Relaxed structures: Fm-3m CaTe(100) on I41/amd TbVO4(110)

5 cells of CaTe(100) on 3 of TbVO4(110), with [001] along [001]; the film is strained by −1.1% and −4.9% in the plane and +1.1% along its normal. The learned potential PET-MAD placed the film on the substrate, for up to three pairs of terminations. DFT then relaxed up to 6 Å on each side of the interface, with the rest of the substrate held and the rest of the film rigid, and the same atoms of each slab alone.

The interface (30 Ca, 96 O, 24 Tb, 30 Te and 24 V atoms), relaxed in r2SCAN+rVV10:
204
Lattice="3.3325 5.338 0 -14.4918 5.338 0 0 0 51.2" pbc="T T F"
O -1.318 1.217 6.603
O -7.223 4.12 6.595
O -1.281 4.12 6.595
O -9.868 6.555 6.603
O -3.927 6.555 6.603
O -9.832 9.458 6.595
V -7.247 2.67 7.466
V -1.305 2.67 7.466
V -9.855 8.008 7.466
Tb -11.524 5.339 7.695
Tb -5.582 5.339 7.695
Tb 0.359 5.339 7.695
O -2.739 2.3 8.415
O -5.819 3.04 8.425
O 0.122 3.04 8.425
O -11.29 7.638 8.415
O -5.348 7.638 8.415
O -8.428 8.378 8.425
O -9.935 4.92 9.184
O -3.994 4.92 9.184
O 1.947 4.92 9.184
O -13.112 5.761 9.178
O -7.171 5.761 9.178
O -1.229 5.761 9.178
Tb -4.275 2.67 10.042
Tb 1.666 2.67 10.042
Tb -6.884 8.008 10.042
V 0 0.001 10.095
V -8.551 5.339 10.095
V -2.609 5.339 10.095
O -0.197 1.411 11.016
O -8.349 3.924 11.01
O -2.407 3.924 11.01
O -8.748 6.749 11.016
O -2.806 6.749 11.016
O -10.958 9.262 11.01
O -3.168 1.417 11.654
O -5.381 3.92 11.656
O 0.56 3.92 11.656
O -11.718 6.755 11.654
O -5.777 6.755 11.654
O -7.99 9.258 11.656
Tb -7.246 2.669 12.585
Tb -1.304 2.669 12.585
V -11.521 5.338 12.585
V -5.58 5.338 12.585
V 0.362 5.338 12.585
Tb -9.855 8.007 12.585
O -12.889 4.903 13.514
O -6.947 4.903 13.514
O -1.006 4.903 13.514
O -10.154 5.773 13.514
O -4.212 5.773 13.514
O 1.729 5.773 13.514
O -5.643 2.234 14.175
O 0.299 2.234 14.175
O -2.908 3.104 14.175
O -8.252 7.572 14.175
O -11.458 8.442 14.175
O -5.517 8.442 14.175
Tb 0 0 15.105
V -4.275 2.669 15.105
V 1.666 2.669 15.105
Tb -8.55 5.338 15.105
Tb -2.609 5.338 15.105
V -6.884 8.007 15.105
O -10.426 4.089 16.034
O -4.485 4.089 16.034
O 1.457 4.089 16.034
O -12.616 6.587 16.034
O -6.675 6.587 16.034
O -0.733 6.587 16.034
O -1.095 1.249 16.695
O -7.455 4.089 16.695
O -1.514 4.089 16.695
O -9.646 6.587 16.695
O -3.704 6.587 16.695
O -10.064 9.427 16.695
V -7.246 2.669 17.625
V -1.304 2.669 17.625
Tb -11.521 5.338 17.625
Tb -5.58 5.338 17.625
Tb 0.362 5.338 17.625
V -9.855 8.007 17.625
O -2.672 2.234 18.554
O -5.879 3.104 18.554
O 0.063 3.104 18.554
O -11.222 7.572 18.554
O -5.281 7.572 18.554
O -8.488 8.442 18.554
O -9.918 4.903 19.215
O -3.976 4.903 19.215
O 1.965 4.903 19.215
O -13.124 5.773 19.215
O -7.183 5.773 19.215
O -1.242 5.773 19.215
V 0 0 20.145
Tb -4.275 2.669 20.145
Tb 1.666 2.669 20.145
V -8.55 5.338 20.145
V -2.609 5.338 20.145
Tb -6.884 8.007 20.145
O -2.839 6.774 21.025
O -10.929 9.239 21.024
O -0.199 1.397 21.123
O -8.356 3.915 21.054
O -2.409 3.94 21.121
O -8.744 6.761 21.055
O -5.435 3.958 21.679
O -11.664 6.715 21.675
O -5.861 6.764 21.738
O -7.906 9.248 21.739
O -3.189 1.408 21.843
O 0.581 3.93 21.844
V -11.447 5.339 22.638
V -5.654 5.335 22.639
Tb -9.791 8.014 22.623
Tb -3.977 7.998 22.624
Tb -1.305 2.669 22.815
V 0.362 5.338 22.78
O -12.856 4.881 23.493
O -4.248 5.793 23.499
O -7.019 4.891 23.568
O -10.082 5.784 23.567
O -1.01 4.879 23.718
O 1.732 5.797 23.72
O -5.591 2.088 23.944
O -11.515 8.589 23.933
O -8.272 7.585 24.327
O -5.503 8.43 24.319
O 0.251 2.302 24.542
O -2.864 3.035 24.537
V -4.505 2.7 25.119
Tb -2.79 5.312 25.098
Tb -14.31 5.361 25.096
V -12.594 7.973 25.113
Tb -8.552 5.337 25.19
V -6.884 8.004 25.255
O -4.921 4.223 25.581
O -12.175 6.448 25.566
O -10.388 4.142 26.103
O -6.704 6.523 26.092
O 2.259 3.847 26.305
O -1.519 6.816 26.306
Te -7.918 3.345 28.207
Te -9.153 7.287 28.216
Ca -10.781 4.622 28.329
Ca -6.287 6.009 28.31
Te -3.623 4.475 28.409
Te -13.441 6.164 28.405
Ca -1.981 7.13 28.529
Ca -11.754 8.849 28.523
Te 0.379 5.322 28.643
Ca -1.286 2.651 28.755
Ca -8.046 3.252 31.562
Te -10.688 4.715 31.581
Te -6.379 5.916 31.573
Ca -9.02 7.379 31.565
Ca -3.796 4.355 31.674
Ca 0.38 5.318 31.725
Ca -13.27 6.28 31.673
Te -2.142 7.024 31.709
Te -11.59 8.948 31.706
Te -1.286 2.649 31.785
Ca -1.287 2.648 34.869
Te -8.083 3.182 34.869
Te -3.852 4.249 34.869
Ca -10.649 4.783 34.869
Te 0.379 5.317 34.869
Ca -6.417 5.851 34.869
Te -13.214 6.384 34.869
Ca -2.186 6.918 34.869
Te -8.982 7.452 34.869
Ca -11.547 9.053 34.869
Te -1.287 2.648 38.085
Ca -8.083 3.182 38.085
Ca -3.852 4.249 38.085
Te -10.649 4.783 38.085
Ca 0.379 5.317 38.085
Te -6.417 5.851 38.085
Ca -13.214 6.384 38.085
Te -2.186 6.918 38.085
Ca -8.982 7.452 38.085
Te -11.547 9.053 38.085
Ca -1.284 2.649 41.321
Te -8.082 3.182 41.261
Te -3.85 4.249 41.261
Ca -10.645 4.784 41.321
Te 0.381 5.317 41.261
Ca -6.414 5.852 41.321
Te -13.212 6.384 41.261
Ca -2.182 6.92 41.321
Te -8.98 7.452 41.261
Ca -11.544 9.055 41.321
Ca -8.078 3.18 44.375
Ca -3.847 4.247 44.375
Ca 0.385 5.315 44.375
Ca -13.209 6.383 44.375
Ca -8.977 7.45 44.375
Te -1.282 2.646 44.567
Te -10.643 4.781 44.567
Te -6.412 5.848 44.567
Te -2.181 6.916 44.567
Te -11.542 9.051 44.567

The strained slab of Fm-3m CaTe(100) alone (30 Ca and 30 Te atoms), relaxed in r2SCAN+rVV10:
60
Lattice="3.3325 5.338 0 -14.4918 5.338 0 0 0 30.24" pbc="T T F"
Te -8.079 3.176 7.03
Te -3.847 4.244 7.03
Te 0.384 5.312 7.035
Te -13.208 6.379 7.029
Te -8.976 7.447 7.03
Ca -1.281 2.643 7.228
Ca -10.643 4.779 7.222
Ca -6.411 5.845 7.222
Ca -2.18 6.914 7.223
Ca -11.541 9.048 7.222
Te -1.282 2.643 10.337
Ca -8.077 3.177 10.269
Ca -3.847 4.245 10.268
Te -10.644 4.777 10.334
Ca 0.386 5.313 10.268
Te -6.412 5.847 10.334
Ca -13.209 6.378 10.269
Te -2.18 6.914 10.336
Ca -8.977 7.447 10.269
Te -11.543 9.047 10.336
Ca -1.282 2.645 13.512
Te -8.079 3.178 13.512
Te -3.847 4.246 13.512
Ca -10.644 4.78 13.512
Te 0.384 5.314 13.512
Ca -6.412 5.847 13.512
Te -13.209 6.381 13.512
Ca -2.181 6.915 13.512
Te -8.978 7.449 13.512
Ca -11.543 9.05 13.512
Te -1.282 2.645 16.728
Ca -8.079 3.178 16.728
Ca -3.847 4.246 16.728
Te -10.644 4.78 16.728
Ca 0.384 5.314 16.728
Te -6.412 5.847 16.728
Ca -13.209 6.381 16.728
Te -2.181 6.915 16.728
Ca -8.978 7.449 16.728
Te -11.543 9.05 16.728
Te -8.077 3.179 19.904
Te -3.845 4.246 19.904
Te 0.386 5.314 19.904
Te -13.207 6.381 19.904
Te -8.976 7.449 19.904
Ca -1.279 2.646 19.964
Ca -10.641 4.781 19.964
Ca -6.409 5.849 19.964
Ca -2.178 6.916 19.964
Ca -11.539 9.052 19.964
Ca -8.074 3.177 23.018
Ca -3.842 4.244 23.018
Ca 0.389 5.312 23.018
Ca -13.204 6.38 23.018
Ca -8.972 7.447 23.018
Te -1.277 2.643 23.211
Te -10.639 4.778 23.211
Te -6.407 5.845 23.211
Te -2.176 6.913 23.211
Te -11.537 9.048 23.211
